Relaxed structures: Ag(111) on MgAl2O4(001) (spinel structure)

The metal film is strained to fit the substrate, and the learned potential PET-MAD placed it. DFT then relaxed the substrate's upper half and the film's two nearest planes, with the rest of the film rigid.

The substrate's slab alone (32 Al, 16 Mg and 64 O atoms), relaxed in r2SCAN+rVV10:
112
Lattice="5.7061 5.7061 0 -11.4121 11.4121 0 0 0 27.0877" pbc="T T F"
O 0 2.95 5.5
O 0.004 5.427 5.535
O -5.706 8.656 5.5
O -0.007 8.838 5.535
O -5.702 11.133 5.535
O -0.004 11.315 5.502
O -5.713 14.544 5.535
O -5.71 17.021 5.502
Mg -1.418 1.421 5.718
Mg 1.419 1.432 5.716
O -2.769 3.023 5.719
O 2.767 3.025 5.738
O -2.94 5.535 5.719
O 2.936 5.534 5.738
Mg -7.124 7.127 5.718
Mg -4.287 7.138 5.716
O -8.475 8.73 5.719
O -2.939 8.731 5.738
O -8.646 11.241 5.719
O -2.77 11.241 5.738
Al -1.378 4.291 5.783
Al 1.39 4.299 5.802
Al -7.084 9.997 5.783
Al -4.316 10.005 5.802
Al -1.391 9.967 5.802
Al 1.378 9.973 5.784
Al -7.097 15.674 5.802
Al -4.329 15.679 5.784
Mg -0.001 7.133 6.464
Mg -5.707 12.839 6.464
O -4.114 4.265 7.608
O -1.593 4.294 7.608
O 1.6 4.295 7.634
O 4.105 4.264 7.634
O -9.82 9.971 7.608
O -7.299 10 7.608
O -4.106 10.001 7.634
O -1.601 9.97 7.634
Al -2.826 5.7 7.714
O -4.065 7.128 7.731
O 4.064 7.136 7.731
Al 2.826 8.565 7.715
Al -8.533 11.407 7.714
O -9.771 12.834 7.731
O -1.642 12.842 7.731
Al -2.88 14.271 7.715
Al 2.828 5.705 7.757
O -1.541 7.128 7.762
O 1.539 7.137 7.762
Al -2.83 8.56 7.757
Al -2.878 11.411 7.757
O -7.247 12.835 7.762
O -4.167 12.843 7.762
Al -8.536 14.266 7.757
Mg 0 4.28 8.686
Mg -5.706 9.986 8.686
Mg 0 9.986 8.686
Mg -5.706 15.692 8.686
Al -1.424 1.452 9.616
O -2.848 5.819 9.613
O 2.85 5.922 9.643
Al -4.28 7.108 9.617
Al -7.13 7.158 9.616
O -2.849 8.345 9.644
O 2.849 8.446 9.612
O -8.554 11.526 9.613
O -2.857 11.628 9.643
Al -9.986 12.814 9.617
O -8.555 14.051 9.644
O -2.857 14.152 9.612
O 0.015 0.173 9.741
O -0.015 2.679 9.74
O -5.691 5.879 9.741
Al -1.42 7.106 9.66
Al 1.422 7.16 9.658
O -5.721 8.385 9.74
Al -7.126 12.812 9.66
Al -4.284 12.866 9.658
O -0.014 5.872 9.767
O 0.015 8.394 9.767
O -5.72 11.578 9.767
O -5.691 14.1 9.767
Mg -2.852 4.28 10.908
Mg -8.559 9.986 10.908
O -1.254 1.345 11.636
O 1.255 1.511 11.635
Al -0.019 2.888 11.571
Al -0.008 5.656 11.59
O -6.96 7.051 11.636
O -4.451 7.217 11.635
Al -5.725 8.594 11.571
Al 0.015 8.608 11.591
Al -5.714 11.362 11.59
Al 0.02 11.376 11.572
Al -5.692 14.314 11.591
Al -5.686 17.082 11.572
Mg 2.849 2.861 11.658
Mg 2.861 5.698 11.657
O 1.258 7.046 11.654
O -1.254 7.22 11.655
Mg -2.857 8.567 11.658
Mg -2.846 11.404 11.657
O -4.449 12.752 11.654
O -6.96 12.926 11.655
O -1.147 4.276 11.838
O -6.853 9.982 11.838
O 1.148 9.991 11.84
O -4.558 15.697 11.84
O 1.33 4.278 11.869
O -4.377 9.984 11.869
O -1.328 9.99 11.871
O -7.034 15.696 11.871

The strained film alone (68 Ag atoms), relaxed in r2SCAN+rVV10:
68
Lattice="5.7061 5.7061 0 -11.4121 11.4121 0 0 0 27.0877" pbc="T T F"
Ag 0.04 1.766 14.333
Ag -1.639 4.115 14.333
Ag 1.382 4.451 14.333
Ag 4.403 4.787 14.333
Ag -3.317 6.465 14.333
Ag -0.296 6.801 14.333
Ag 2.725 7.136 14.333
Ag -8.016 8.479 14.333
Ag -4.995 8.815 14.333
Ag -1.974 9.15 14.333
Ag 1.047 9.486 14.333
Ag -9.694 10.829 14.333
Ag -6.673 11.164 14.333
Ag -3.653 11.5 14.333
Ag -0.632 11.835 14.333
Ag -8.352 13.514 14.333
Ag -5.331 13.849 14.333
Ag -1.574 2.381 16.607
Ag 1.446 2.716 16.606
Ag -3.253 4.73 16.607
Ag -0.232 5.066 16.607
Ag 2.789 5.402 16.607
Ag -4.931 7.08 16.607
Ag -1.91 7.416 16.607
Ag 1.111 7.751 16.607
Ag -6.609 9.429 16.607
Ag -3.588 9.765 16.607
Ag -0.568 10.101 16.606
Ag -11.308 11.443 16.607
Ag -8.287 11.779 16.607
Ag -5.267 12.115 16.607
Ag -2.246 12.45 16.607
Ag -6.945 14.464 16.607
Ag -3.924 14.8 16.607
Ag -0.174 3.332 18.874
Ag 2.846 3.668 18.874
Ag -4.874 5.346 18.874
Ag -1.853 5.682 18.874
Ag 1.168 6.017 18.874
Ag 4.189 6.353 18.874
Ag -6.552 7.695 18.874
Ag -3.531 8.031 18.874
Ag -0.51 8.367 18.874
Ag 2.511 8.702 18.874
Ag -8.23 10.045 18.874
Ag -5.209 10.381 18.874
Ag -2.188 10.716 18.874
Ag -9.908 12.395 18.874
Ag -6.887 12.73 18.874
Ag -3.867 13.066 18.874
Ag -5.545 15.415 18.874
Ag -0.063 1.654 21.227
Ag -1.741 4.003 21.227
Ag 1.28 4.339 21.227
Ag 4.301 4.675 21.227
Ag -3.419 6.353 21.227
Ag -0.398 6.688 21.227
Ag 2.623 7.024 21.227
Ag -8.118 8.367 21.227
Ag -5.097 8.702 21.227
Ag -2.076 9.038 21.227
Ag 0.944 9.374 21.227
Ag -9.796 10.716 21.227
Ag -6.776 11.052 21.227
Ag -3.755 11.388 21.227
Ag -0.734 11.723 21.227
Ag -8.454 13.402 21.227
Ag -5.433 13.737 21.227
